Relaxed point defects in LaBaOFH2 (P4/nmm)

Each is one defect in a periodic cell, named by the atoms that it adds and removes. Nearby atoms may have rearranged, and its site needn't be the most stable one. Unless it was free, the lattice is the bulk crystal's, which may come from another functional.

K in place of one Ba atom (Ba15F16H32KLa16O16, charge +1), loosely relaxed in r2SCAN+rVV10:
96
Lattice="8.3875 8.3875 0 -8.3875 8.3875 0 0 0 12.1319" pbc="T T T"
O -1.065 5.262 0.011
O 3.191 5.294 0.047
O -3.124 7.323 0.016
O 5.278 7.364 -0.001
O 3.148 9.431 0.021
O 1.043 11.537 0.022
O 5.232 11.538 0.045
O -3.093 11.578 0.048
O 3.152 13.618 0.049
La 1.074 1.074 1.123
La 1.036 5.263 1.182
La 5.296 5.297 1.242
La -3.128 9.427 1.184
La 1.053 9.441 1.22
La 5.252 9.433 1.23
La 1.042 13.641 1.227
La -3.13 5.254 1.253
H 1.058 3.149 2.735
H -5.239 9.445 2.736
H -1.021 1.052 2.763
H -3.142 3.153 2.827
H -5.236 5.248 2.826
H -1.024 5.262 2.801
H 3.15 5.262 2.82
H 1.065 7.35 2.795
H -7.336 7.367 2.763
H -3.128 7.364 2.802
H 5.238 7.354 2.793
H -1.039 9.455 2.796
H 3.15 9.455 2.812
H -3.125 11.538 2.823
H 1.066 11.539 2.812
H -1.033 13.626 2.793
Ba 3.131 3.133 4.447
Ba -1.033 3.153 4.44
Ba 7.329 7.331 4.435
Ba -5.235 7.357 4.44
Ba -1.037 7.351 4.425
Ba 3.165 7.362 4.46
Ba 3.161 11.548 4.477
Ba -1.027 11.554 4.462
F 7.227 9.431 5.911
F 1.042 15.615 5.91
F 1.045 3.201 6.041
F -5.185 9.435 6.04
F -3.132 3.178 6.084
F -5.21 5.257 6.082
F -1.065 5.271 6.051
F 3.159 5.252 6.053
F -3.118 7.324 6.051
F 5.237 7.322 6.097
F 1.053 7.359 6.066
F -1.03 9.441 6.067
F 3.175 9.448 6.089
F -3.137 11.547 6.055
F 1.061 11.566 6.091
F -1.066 13.626 6.098
K 0.939 0.942 7.332
Ba 1.042 5.28 7.565
Ba -3.11 9.429 7.566
Ba -3.148 5.241 7.683
Ba 5.232 5.233 7.67
Ba 1.085 9.474 7.688
Ba 5.313 9.458 7.668
Ba 1.072 13.705 7.668
H -0.893 1.284 9.264
H -0.943 5.107 9.31
H 3.01 5.053 9.316
H 1.069 7.334 9.294
H 5.245 7.337 9.333
H -3.275 7.442 9.313
H -7.08 7.514 9.261
H 3.174 9.444 9.341
H -1.053 9.454 9.295
H -3.325 11.402 9.322
H 1.054 11.564 9.339
H -1.048 13.642 9.333
H 5.212 11.551 9.378
H 3.163 13.601 9.379
H 1.377 1.927 9.674
H -6.493 9.744 9.694
La 7.359 7.364 10.937
La -1.161 3.16 10.992
La -5.224 7.225 10.992
La -1.031 7.358 10.95
La 3.158 7.388 10.958
La -1 11.545 10.959
La 3.138 11.528 10.961
La 3.271 3.27 11.077
O 1.06 3.195 11.994
O -5.194 9.446 11.991
O -1.048 1.064 12.124
O -7.324 7.34 12.119
O 1.048 7.351 12.123
O -1.038 9.437 12.125
O -1.026 13.666 12.13

K in place of one Ba atom (Ba15F16H32KLa16O16, atomic moments summing to 0.3 μB), loosely relaxed in r2SCAN+rVV10:
96
Lattice="8.3875 8.3875 0 -8.3875 8.3875 0 0 0 12.1319" pbc="T T T"
O -1.074 5.251 0.016
O -7.341 7.344 0.016
O -3.149 7.33 0.015
O 1.036 7.338 0.001
O 5.25 7.351 0.01
O -1.055 9.429 0.003
O 3.135 9.434 0.024
O 7.325 9.439 0.02
O 1.033 11.532 0.025
O 5.227 11.531 0.032
O -3.119 11.558 0.046
O 3.134 13.634 0.022
O -1.043 13.65 0.009
O 3.161 5.27 0.054
La 1.053 1.065 1.163
La 1.027 5.249 1.193
La -3.152 5.254 1.228
La 5.269 5.278 1.234
La -3.147 9.424 1.199
La 1.036 9.431 1.21
La 5.233 9.422 1.226
La 1.03 13.637 1.219
H 1.036 3.146 2.754
H 3.132 5.249 2.831
H -1.052 5.253 2.815
H -3.143 7.344 2.819
H 1.042 7.34 2.82
H 5.222 7.341 2.815
H -5.25 9.431 2.768
H -1.051 9.436 2.825
H 3.134 9.439 2.834
H 7.339 9.431 2.793
H -3.147 11.527 2.83
H 1.046 11.53 2.832
H 5.223 11.536 2.823
H -1.052 13.617 2.813
H 3.139 13.621 2.821
H 1.037 15.736 2.792
Ba -1.053 3.146 4.45
Ba 7.32 7.327 4.445
Ba 3.114 3.125 4.463
Ba -5.252 7.344 4.458
Ba -1.05 7.337 4.469
Ba 3.141 7.339 4.47
Ba -1.054 11.536 4.474
Ba 3.137 11.533 4.479
F 7.213 9.425 5.938
F 1.028 15.608 5.943
F 1.02 3.179 6.006
F -5.221 9.423 6.015
F -3.152 3.168 6.085
F -5.225 5.24 6.089
F 3.151 5.237 6.069
F -1.056 5.251 6.087
F -3.141 7.332 6.082
F 1.048 7.314 6.099
F 5.222 7.321 6.093
F -1.072 9.434 6.095
F 3.146 9.435 6.092
F -3.157 11.546 6.068
F 1.041 11.539 6.093
F -1.077 13.618 6.096
K 0.917 0.927 7.448
Ba 1.068 5.182 7.648
Ba -3.207 9.453 7.644
Ba -3.148 5.24 7.696
Ba 5.224 5.238 7.701
Ba 1.044 9.438 7.697
Ba 5.286 9.447 7.682
Ba 1.049 13.679 7.686
H 2.206 2.487 8.903
H -5.653 10.15 9.03
H -0.986 1.176 9.342
H -0.985 5.117 9.33
H 1.021 7.316 9.319
H 5.255 7.346 9.341
H -3.204 7.378 9.338
H -1.078 9.443 9.324
H 3.142 9.434 9.348
H 1.048 11.536 9.346
H -1.058 13.623 9.34
H 3.114 5.267 9.375
H -7.272 7.381 9.354
H -3.185 11.508 9.359
H 5.2 11.542 9.372
H 3.15 13.61 9.362
La 7.353 7.359 10.934
La -1.134 3.136 10.987
La 3.222 3.222 11.009
La -5.259 7.289 10.969
La -1.054 7.347 10.953
La 3.148 7.351 10.96
La -1.041 11.543 10.958
La 3.123 11.527 10.963
O 1.044 3.17 12.039
O -5.229 9.44 12.078

K in place of one Ba atom (Ba31F32H64KLa32O32, charge -1), relaxed in r2SCAN+rVV10:
192
Lattice="-16.7749 0 0 0 -16.7749 0 -8.3875 -8.3875 12.1319" pbc="T T T"
O -9.436 -15.726 -0.001
O -5.243 -15.728 0
O -7.341 -13.633 0.002
O -9.435 -11.534 0.001
O -5.248 -11.536 0.002
O -15.727 -9.437 -0.001
O -11.534 -9.434 0.004
O -7.34 -9.431 0.033
O -3.146 -9.435 0.005
O -13.631 -7.339 0.004
O -9.431 -7.339 0.033
O -5.248 -7.34 0.033
O -1.048 -7.34 0.005
O -15.727 -5.242 0
O -11.535 -5.245 0.005
O -7.34 -5.248 0.034
O -3.145 -5.246 0.004
O -9.434 -3.144 0.005
O -5.246 -3.145 0.004
O -7.34 -1.048 0.005
La -15.727 -15.727 1.195
La -11.536 -15.726 1.189
La -7.34 -15.728 1.187
La -3.143 -15.728 1.19
La -15.727 -11.536 1.189
La -11.533 -11.533 1.185
La -7.343 -11.535 1.186
La -3.153 -11.535 1.186
La -15.727 -7.34 1.186
La -11.532 -7.34 1.189
La -7.339 -7.34 1.212
La -3.148 -7.34 1.189
La -15.727 -3.143 1.19
La -11.534 -3.146 1.185
La -7.34 -3.148 1.189
La -3.147 -3.147 1.186
H -15.726 -17.823 2.779
H -11.522 -17.823 2.802
H -7.34 -17.822 2.821
H -3.156 -17.823 2.804
H -17.823 -15.727 2.779
H -13.631 -15.726 2.778
H -9.434 -15.727 2.811
H -5.246 -15.727 2.812
H -15.726 -13.631 2.778
H -11.521 -13.632 2.802
H -7.339 -13.634 2.821
H -3.155 -13.632 2.804
H -17.823 -11.523 2.803
H -13.632 -11.521 2.802
H -9.438 -11.529 2.82
H -5.243 -11.53 2.82
H -15.727 -9.434 2.812
H -11.529 -9.437 2.82
H -7.339 -9.441 2.839
H -3.15 -9.438 2.819
H -17.822 -7.34 2.821
H -13.634 -7.339 2.821
H -9.441 -7.339 2.839
H -5.238 -7.34 2.839
H -15.727 -5.246 2.812
H -11.53 -5.242 2.819
H -7.34 -5.238 2.839
H -3.15 -5.243 2.819
H -17.823 -3.156 2.804
H -13.632 -3.155 2.803
H -9.438 -3.15 2.819
H -5.243 -3.149 2.819
Ba -17.811 -17.811 4.473
Ba -13.639 -17.809 4.472
Ba -9.44 -17.82 4.461
Ba -5.236 -17.82 4.462
Ba -17.809 -13.64 4.472
Ba -13.638 -13.638 4.47
Ba -9.439 -13.633 4.461
Ba -5.236 -13.634 4.462
Ba -17.82 -9.44 4.462
Ba -13.633 -9.439 4.461
Ba -9.437 -9.438 4.462
Ba -5.24 -9.439 4.462
Ba -17.82 -5.237 4.462
Ba -13.634 -5.236 4.463
Ba -9.438 -5.24 4.462
Ba -5.24 -5.24 4.462
F -15.724 -17.868 6.006
F -17.866 -15.724 6.008
F -13.578 -15.722 6.005
F -15.721 -13.579 6.006
F -17.841 -19.93 6.076
F -13.615 -19.928 6.075
F -9.433 -19.922 6.069
F -5.249 -19.923 6.07
F -19.93 -17.841 6.076
F -11.522 -17.84 6.076
F -7.339 -17.826 6.064
F -9.444 -15.727 6.075
F -5.233 -15.727 6.077
F -19.928 -13.616 6.075
F -11.52 -13.613 6.074
F -7.339 -13.631 6.064
F -17.84 -11.523 6.076
F -13.613 -11.521 6.074
F -9.431 -11.529 6.069
F -5.248 -11.531 6.07
F -19.923 -9.434 6.07
F -15.727 -9.444 6.075
F -11.529 -9.432 6.069
F -7.339 -9.437 6.069
F -17.826 -7.339 6.064
F -13.63 -7.339 6.065
F -9.437 -7.339 6.069
F -5.244 -7.34 6.069
F -19.924 -5.249 6.071
F -15.727 -5.234 6.077
F -11.531 -5.249 6.07
F -7.34 -5.244 6.069
K -15.722 -15.722 7.645
Ba -19.927 -19.927 7.687
Ba -15.728 -19.858 7.679
Ba -11.529 -19.927 7.687
Ba -7.341 -19.921 7.679
Ba -19.857 -15.728 7.679
Ba -11.591 -15.727 7.679
Ba -7.339 -15.729 7.676
Ba -15.726 -11.592 7.679
Ba -19.927 -11.53 7.687
Ba -11.528 -11.529 7.686
Ba -7.34 -11.536 7.679
Ba -19.921 -7.342 7.68
Ba -15.729 -7.339 7.676
Ba -11.535 -7.341 7.679
Ba -7.341 -7.341 7.675
H -19.931 -22.026 9.318
H -15.726 -22.01 9.319
H -11.523 -22.026 9.318
H -7.339 -22.022 9.312
H -22.027 -19.931 9.318
H -17.841 -19.936 9.322
H -13.614 -19.936 9.322
H -9.429 -19.931 9.318
H -19.936 -17.842 9.322
H -11.517 -17.841 9.322
H -7.339 -17.831 9.319
H -22.01 -15.727 9.32
H -9.443 -15.726 9.321
H -19.936 -13.615 9.322
H -11.516 -13.613 9.322
H -7.339 -13.625 9.319
H -22.026 -11.523 9.318
H -17.841 -11.517 9.321
H -13.613 -11.517 9.322
H -9.428 -11.523 9.319
H -19.93 -9.429 9.318
H -15.726 -9.443 9.32
H -11.522 -9.428 9.319
H -7.339 -9.433 9.313
H -22.022 -7.339 9.312
H -17.83 -7.339 9.319
H -13.624 -7.339 9.319
H -9.432 -7.339 9.313
H -15.727 -17.872 9.408
H -17.871 -15.727 9.408
H -13.579 -15.726 9.408
H -15.726 -13.58 9.408
La -22.015 -22.017 10.944
La -17.818 -22.009 10.939
La -13.636 -22.011 10.941
La -9.439 -22.015 10.944
La -22.009 -17.817 10.942
La -17.802 -17.801 10.932
La -13.652 -17.803 10.933
La -9.444 -17.819 10.944
La -17.803 -13.651 10.933
La -13.652 -13.652 10.933
La -22.01 -13.635 10.943
La -9.444 -13.636 10.943
La -22.015 -9.437 10.943
La -17.818 -9.443 10.943
La -13.635 -9.444 10.943
La -9.438 -9.438 10.943
O -22.017 -24.115 12.127
O -9.436 -24.115 12.125
O -24.115 -22.018 12.125
O -19.92 -22.017 12.126
O -11.535 -22.019 12.126
O -22.017 -19.92 12.126
O -9.439 -19.921 12.13
O -22.018 -11.533 12.127
O -9.437 -11.534 12.128
O -24.114 -9.436 12.125
O -19.921 -9.436 12.128
O -11.534 -9.437 12.128
